Relaxed crystal structures

LaAlZrO5 (P4/nmm), relaxed in r2SCAN:
{"group": "P4/nmm", "origin": 2, "cell": {"a": 3.631, "c": 15.185}, "sites": [["La", "2c", 0.25, 0.25, 0.2411], ["Al", "2c", 0.25, 0.25, 0.953], ["Zr", "2c", 0.25, 0.25, 0.5835], ["O", "2a", 0.75, 0.25, 0], ["O", "2b", 0.75, 0.25, 0.5], ["O", "2c", 0.25, 0.25, 0.8414], ["O", "4f", 0.75, 0.25, 0.3335]]}

LaAlZrO5 (Pbam), relaxed in r2SCAN:
{"group": "Pbam", "cell": {"a": 7.618, "b": 8.901, "c": 6.085}, "sites": [["La", "4g", 0.1262, 0.1667, 0], ["Zr", "4f", 0, 0.5, 0.2576], ["Al", "4h", 0.3959, 0.3644, 0.5], ["O", "4e", 0, 0, 0.2961], ["O", "4g", 0.168, 0.4455, 0], ["O", "4h", 0.1716, 0.4277, 0.5], ["O", "8i", 0.3987, 0.2187, 0.2652]]}

LaAlZrO5 (P21/c), relaxed in r2SCAN:
{"group": "P2_1/c", "cell": {"a": 9.519, "b": 7.477, "c": 6.327, "beta": 107.3}, "sites": [["La", "4e", 0.0978, 0.1319, 0.3482], ["Zr", "4e", 0.5049, 0.6594, 0.185], ["Al", "4e", 0.2205, 0.5671, 0.449], ["O", "4e", 0.285, 0.3974, 0.6507], ["O", "4e", 0.1232, 0.4424, 0.2185], ["O", "4e", 0.3843, 0.671, 0.4288], ["O", "4e", 0.0854, 0.6883, 0.5198], ["O", "4e", 0.4282, 0.4058, 0.1117]]}

LaAlZrO5 (C2), relaxed in r2SCAN:
{"group": "C2", "cell": {"a": 63.926, "b": 5.342, "c": 5.358, "beta": 92.09}, "sites": [["La", "2a", 0, -0.0027, 0], ["La", "2b", 0, 0.5, 0.5], ["O", "2a", 0, 0.4619, 0], ["O", "2b", 0, 0.0354, 0.5], ["Al", "4c", 0.0297, 0.499, 0.0131], ["Al", "4c", 0.0298, -0.0017, 0.5129], ["O", "4c", 0.0274, 0.7495, 0.2611], ["O", "4c", 0.0275, 0.7478, 0.7611], ["O", "4c", 0.032, 0.2495, 0.2648], ["O", "4c", 0.032, 0.2477, 0.7648], ["La", "4c", 0.0593, -0.0004, 0.026], ["La", "4c", 0.0594, 0.4978, 0.5256], ["O", "4c", 0.0595, 0.5385, 0.0272], ["O", "4c", 0.0596, 0.9586, 0.5247], ["Al", "4c", 0.0892, 0.4927, 0.0381], ["Al", "4c", 0.0895, 0.0048, 0.5406], ["O", "4c", 0.092, 0.7457, 0.2916], ["O", "4c", 0.0919, 0.7488, 0.7918], ["O", "4c", 0.0864, 0.2475, 0.2862], ["O", "4c", 0.086, 0.2492, 0.7874], ["La", "4c", 0.1182, -0.0113, 0.0578], ["La", "4c", 0.1188, 0.5082, 0.5535], ["O", "4c", 0.1201, 0.4258, 0.044], ["O", "4c", 0.1201, 0.0689, 0.5531], ["O", "4c", 0.1422, 0.7363, 0.3079], ["O", "4c", 0.1423, 0.7523, 0.8231], ["Al", "4c", 0.1491, 0.5131, 0.0619], ["Zr", "4c", 0.1571, 0.9855, 0.5717], ["O", "4c", 0.16, 0.2675, 0.2829], ["O", "4c", 0.1635, 0.3271, 0.8121], ["O", "4c", 0.1803, 0.864, 0.8341], ["O", "4c", 0.18, 0.8085, 0.3656], ["Zr", "4c", 0.1884, 0.1084, 0.1073], ["Zr", "4c", 0.1907, 0.5455, 0.6251], ["O", "4c", 0.2044, 0.4208, 0.9692], ["O", "4c", 0.2035, 0.2373, 0.4623], ["O", "4c", 0.2173, 0.9261, 0.1282], ["O", "4c", 0.2184, 0.729, 0.6287], ["Zr", "4c", 0.2327, 0.6225, 0.9879], ["Zr", "4c", 0.2323, 1.0418, 0.4792], ["O", "4c", 0.2454, 0.3406, 0.2306], ["O", "4c", 0.2457, 0.3201, 0.7299]]}

LaAlZrO5 (C2), relaxed in r2SCAN:
{"group": "C2", "cell": {"a": 91.252, "b": 3.796, "c": 5.308, "beta": 91.02}, "sites": [["O", "2a", 0, 0, 0], ["O", "2b", 0, 0, 0.5], ["Al", "4c", 0.0147, 0.0001, 0.7541], ["O", "4c", 0.0147, 0.5, 0.7548], ["La", "4c", 0.0147, 0.5001, 0.2545], ["O", "4c", 0.0295, 0, 0.007], ["O", "4c", 0.0293, 0, 0.5068], ["Al", "4c", 0.0441, 0.0001, 0.2639], ["O", "4c", 0.0441, 0.5, 0.2631], ["La", "4c", 0.0441, 0.5001, 0.7634], ["O", "4c", 0.0591, 0, 0.0228], ["O", "4c", 0.0585, 0, 0.5221], ["Al", "4c", 0.0735, 0.0001, 0.7718], ["O", "4c", 0.0733, 0.5, 0.7729], ["La", "4c", 0.0733, 0.5002, 0.2725], ["O", "4c", 0.0887, -0.0001, 0.0194], ["O", "4c", 0.0877, 0.0001, 0.5183], ["Al", "4c", 0.1026, 0.0002, 0.2823], ["O", "4c", 0.1029, 0.5, 0.2801], ["La", "4c", 0.1032, 0.4998, 0.7819], ["O", "4c", 0.1185, 0.0006, 0.0502], ["O", "4c", 0.1168, -0.0009, 0.5445], ["Al", "4c", 0.1332, -0.0002, 0.7879], ["O", "4c", 0.1312, 0.4995, 0.7906], ["La", "4c", 0.1308, 0.5022, 0.293], ["O", "4c", 0.1489, -0.01, 0.025], ["O", "4c", 0.1456, 0.004, 0.5114], ["Zr", "4c", 0.1631, 0.0012, 0.2977], ["O", "4c", 0.1675, 0.5003, 0.4342], ["Zr", "4c", 0.1851, 0.4615, 0.6973], ["O", "4c", 0.1823, 0.1072, 0.0261], ["O", "4c", 0.1857, -0.018, 0.5341], ["Zr", "4c", 0.2017, -0.0192, 0.226], ["O", "4c", 0.203, 0.6017, 0.9134], ["O", "4c", 0.2026, 0.4843, 0.4173], ["Zr", "4c", 0.2221, 0.4745, 0.7236], ["O", "4c", 0.2215, 0.1079, 0.0575], ["O", "4c", 0.2217, -0.017, 0.5465], ["Zr", "4c", 0.2401, -0.0252, 0.2565], ["O", "4c", 0.2407, 0.606, 0.9251], ["O", "4c", 0.2405, 0.483, 0.4359]]}

LaAlZrO5 (P-1), relaxed in r2SCAN:
{"group": "P-1", "cell": {"a": 32.758, "b": 5.332, "c": 5.364, "alpha": 89.84, "beta": 89.28, "gamma": 88.77}, "sites": [["Al", "1c", 0, 0.5, 0], ["Al", "1b", 0, 0, 0.5], ["O", "2i", 0.0031, 0.2463, 0.2467], ["O", "2i", -0.0055, 0.2535, 0.7474], ["La", "2i", 0.0579, -0.0073, 0.9964], ["La", "2i", 0.058, 0.4919, 0.495], ["O", "2i", 0.0579, 0.4811, 0.9584], ["O", "2i", 0.0582, 1.0027, 0.5332], ["Al", "2i", 0.1158, 0.4857, 0.994], ["Al", "2i", 0.1161, -0.0173, 0.488], ["O", "2i", 0.1122, 0.2389, 0.2447], ["O", "2i", 0.1224, 0.2316, 0.7435], ["O", "2i", 0.11, 0.7386, 0.2369], ["O", "2i", 0.119, 0.7272, 0.7357], ["La", "2i", 0.1743, -0.022, 0.9806], ["La", "2i", 0.1736, 0.4768, 0.4934], ["O", "2i", 0.1755, 0.4923, 1.0413], ["O", "2i", 0.1745, -0.0407, 0.4397], ["Al", "2i", 0.2311, 0.4537, 0.9623], ["Al", "2i", 0.2325, -0.0135, 0.4882], ["O", "2i", 0.2327, 0.1587, 0.188], ["O", "2i", 0.2289, 0.2348, 0.7111], ["O", "2i", 0.2841, 0.8871, 0.4906], ["O", "2i", 0.2215, 0.725, 0.7331], ["O", "2i", 0.2727, 0.587, 0.1079], ["La", "2i", 0.2998, -0.0098, 0.932], ["Zr", "2i", 0.318, 0.5685, 0.4032], ["O", "2i", 0.3369, 0.2927, 0.6562], ["O", "2i", 0.3402, 0.2688, 0.1666], ["O", "2i", 0.3547, 0.7674, 0.1774], ["O", "2i", 0.355, 0.7577, 0.6729], ["Zr", "2i", 0.3804, 0.0567, 0.4262], ["Zr", "2i", 0.381, 0.4723, 0.9163], ["O", "2i", 0.4131, 0.3468, 0.2534], ["O", "2i", 0.412, 0.1745, 0.7502], ["O", "2i", 0.4339, 0.8468, 0.4121], ["O", "2i", 0.4342, 0.6714, 0.9117], ["Zr", "2i", 0.4656, 0.5479, 0.2479], ["Zr", "2i", 0.4659, 0.9607, 0.7474], ["O", "2i", 0.4924, 0.2596, 0.4849], ["O", "2i", 0.4921, 0.2414, 0.985]]}

La5Al5ThZr4O25 (P-1), no spin, relaxed in r2SCAN:
{"group": "P-1", "cell": {"a": 32.323, "b": 5.347, "c": 5.386, "alpha": 90.22, "beta": 88.21, "gamma": 90.47}, "sites": [["Al", "1c", 0, 0.5, 0], ["Al", "1b", 0, 0, 0.5], ["O", "2i", 0.0047, 0.2464, 0.2457], ["O", "2i", -0.0047, 0.2532, 0.7471], ["La", "2i", 0.0586, 0.0026, 0.9905], ["La", "2i", 0.0587, 0.503, 0.4883], ["O", "2i", 0.0586, 0.5024, 0.9491], ["O", "2i", 0.0586, 1.0021, 0.5286], ["Al", "2i", 0.1173, 0.5047, 0.9795], ["Al", "2i", 0.1165, 0.0052, 0.4779], ["O", "2i", 0.1122, 0.2608, 0.2339], ["O", "2i", 0.1223, 0.2504, 0.7339], ["O", "2i", 0.1124, 0.7588, 0.2235], ["O", "2i", 0.1223, 0.7495, 0.7237], ["La", "2i", 0.1762, 0.0077, 0.9642], ["La", "2i", 0.1774, 0.5085, 0.4715], ["O", "2i", 0.1776, 0.5057, 1.0098], ["O", "2i", 0.1737, 0.0076, 0.4237], ["Al", "2i", 0.2363, 0.501, 0.9618], ["Al", "2i", 0.2284, 0.0102, 0.4556], ["O", "2i", 0.2411, 0.2416, 0.2109], ["O", "2i", 0.2305, 0.2596, 0.6945], ["O", "2i", 0.2418, 0.7517, 0.2416], ["O", "2i", 0.2289, 0.7792, 0.7165], ["O", "2i", 0.2898, 0.5274, -0.1], ["La", "2i", 0.2995, -0.025, 0.943], ["Th", "2i", 0.3039, 0.5101, 0.4462], ["O", "2i", 0.3372, 0.221, 0.6568], ["O", "2i", 0.3383, 0.2379, 0.1858], ["O", "2i", 0.3481, 0.7508, 0.2005], ["O", "2i", 0.3532, 0.7306, 0.6755], ["Zr", "2i", 0.3807, 0.0274, 0.4261], ["Zr", "2i", 0.378, 0.4607, 0.9294], ["O", "2i", 0.4121, 0.3302, 0.2506], ["O", "2i", 0.4118, 0.1721, 0.7532], ["O", "2i", 0.434, 0.8292, 0.4239], ["O", "2i", 0.4312, 0.6731, 0.9272], ["Zr", "2i", 0.4653, 0.5379, 0.2511], ["Zr", "2i", 0.465, 0.958, 0.7527], ["O", "2i", 0.492, 0.258, 0.4824], ["O", "2i", 0.4927, 0.2421, 0.9842]]}

LaAlZrO5 (C2/c), relaxed in r2SCAN:
{"group": "C2/c", "cell": {"a": 6.843, "b": 9.297, "c": 7.432, "beta": 112.34}, "sites": [["La", "4e", 0, 0.1641, 0.25], ["Zr", "4b", 0.5, 0, 0.5], ["Al", "4e", 0, 0.1815, 0.75], ["O", "4e", 0.5, 0.0861, 0.75], ["O", "8f", 0.1791, 0.0601, 0.9154], ["O", "8f", 0.3913, 0.2085, 0.383]]}

LaAlZrO5 (P-1), relaxed in r2SCAN:
{"group": "P-1", "cell": {"a": 5.655, "b": 5.858, "c": 7.468, "alpha": 104.47, "beta": 100.86, "gamma": 107.88}, "sites": [["La", "2i", 0.3535, 0.6799, 0.2119], ["Al", "2i", 0.3124, 0.6771, 0.7467], ["Zr", "1a", 0, 0, 0], ["Zr", "1b", 0, 0, 0.5], ["O", "2i", 0.0785, 0.672, 0.8767], ["O", "2i", 0.1026, 0.9302, 0.2494], ["O", "2i", 0.2748, 0.3726, 0.6059], ["O", "2i", 0.305, 0.8886, 0.6166], ["O", "2i", 0.3984, 0.247, 0.063]]}

LaAlZrO5 (P21/c), relaxed in r2SCAN:
{"group": "P2_1/c", "cell": {"a": 6.81, "b": 9.293, "c": 7.449, "beta": 111.98}, "sites": [["La", "4e", 0.7558, 0.9122, 0.22], ["Zr", "4e", 0.2469, 0.7534, 0.5063], ["Al", "4e", 0.7451, 0.933, 0.748], ["O", "4e", 0.2438, 0.8373, 0.7547], ["O", "4e", 0.9229, 0.8134, 0.9196], ["O", "4e", 0.5664, 0.8115, 0.586], ["O", "4e", 0.14, 0.9546, 0.3768], ["O", "4e", 0.3632, 0.9578, 0.1172]]}
